Relaxed surfaces of CsSr2Ir2Si7 (Cmcm)

Miller indices refer to the conventional cell with roughly a = 4.3 Å, b = 55.4 Å, c = 4.2 Å. A slab's termination, or an adsorbate's site, needn't be the most stable one. Unless it was free, the lattice is the bulk crystal's, which may come from another functional.

A (010) slab (2 Cs, 4 Ir, 14 Si and 4 Sr atoms), relaxed in r2SCAN:
24
Lattice="4.2441 0 0 0 4.3588 0 0 0 40.7591" pbc="T T F"
Cs 3.183 2.179 8.155
Si 1.061 0 9.929
Si 3.183 0 11.234
Si 1.061 2.179 11.202
Ir 3.183 2.179 12.306
Sr 1.061 0 13.726
Si 3.183 2.179 14.69
Si 3.183 0 16.149
Si 1.061 2.179 16.148
Ir 1.061 0 17.243
Sr 3.183 2.179 18.629
Si 1.061 0 19.651
Si 3.183 0 21.108
Sr 1.061 2.179 22.13
Ir 3.183 0 23.516
Si 1.061 0 24.61
Si 3.183 2.179 24.611
Si 1.061 2.179 26.069
Sr 3.183 0 27.033
Ir 1.061 2.179 28.453
Si 1.061 0 29.525
Si 3.183 2.179 29.557
Si 3.183 0 30.83
Cs 1.061 2.179 32.604

A (010) slab with Cs2 beyond the crystal's formula (6 Cs, 8 Ir, 28 Si and 8 Sr atoms), relaxed in r2SCAN:
50
Lattice="6.0837 0 0 0.1622 6.0816 0 0 0 46.8958" pbc="T T F"
Cs 2.303 0.759 6.272
Cs 5.344 0.76 11.169
Cs 2.383 3.801 11.169
Si 2.302 0.76 13.005
Si 5.425 3.801 13.012
Si 0.822 2.28 14.302
Si 3.863 2.28 14.27
Si 0.903 5.322 14.27
Si 3.944 5.322 14.302
Ir 5.344 0.76 15.378
Ir 2.383 3.801 15.378
Sr 2.302 0.76 16.793
Sr 5.425 3.801 16.791
Si 5.344 0.76 17.76
Si 2.383 3.801 17.76
Si 0.821 2.28 19.216
Si 3.863 2.28 19.221
Si 0.903 5.321 19.221
Si 3.944 5.321 19.216
Ir 2.302 0.76 20.311
Ir 5.425 3.801 20.311
Sr 5.344 0.76 21.699
Sr 2.383 3.801 21.699
Si 2.302 0.76 22.717
Si 5.425 3.801 22.716
Si 0.821 2.281 24.179
Si 3.944 5.322 24.18
Sr 3.863 2.281 25.197
Sr 0.902 5.322 25.197
Ir 0.821 2.281 26.585
Ir 3.944 5.322 26.585
Si 2.301 0.76 27.68
Si 5.343 0.76 27.675
Si 2.383 3.801 27.675
Si 5.425 3.801 27.68
Si 3.863 2.281 29.136
Si 0.902 5.322 29.136
Sr 0.821 2.281 30.103
Sr 3.944 5.322 30.105
Ir 3.863 2.281 31.518
Ir 0.902 5.322 31.518
Si 2.301 0.761 32.593
Si 5.344 0.761 32.626
Si 2.382 3.801 32.626
Si 5.425 3.801 32.594
Si 0.821 2.281 33.891
Si 3.944 5.322 33.884
Cs 3.863 2.281 35.727
Cs 0.902 5.322 35.727
Cs 0.82 2.282 40.624
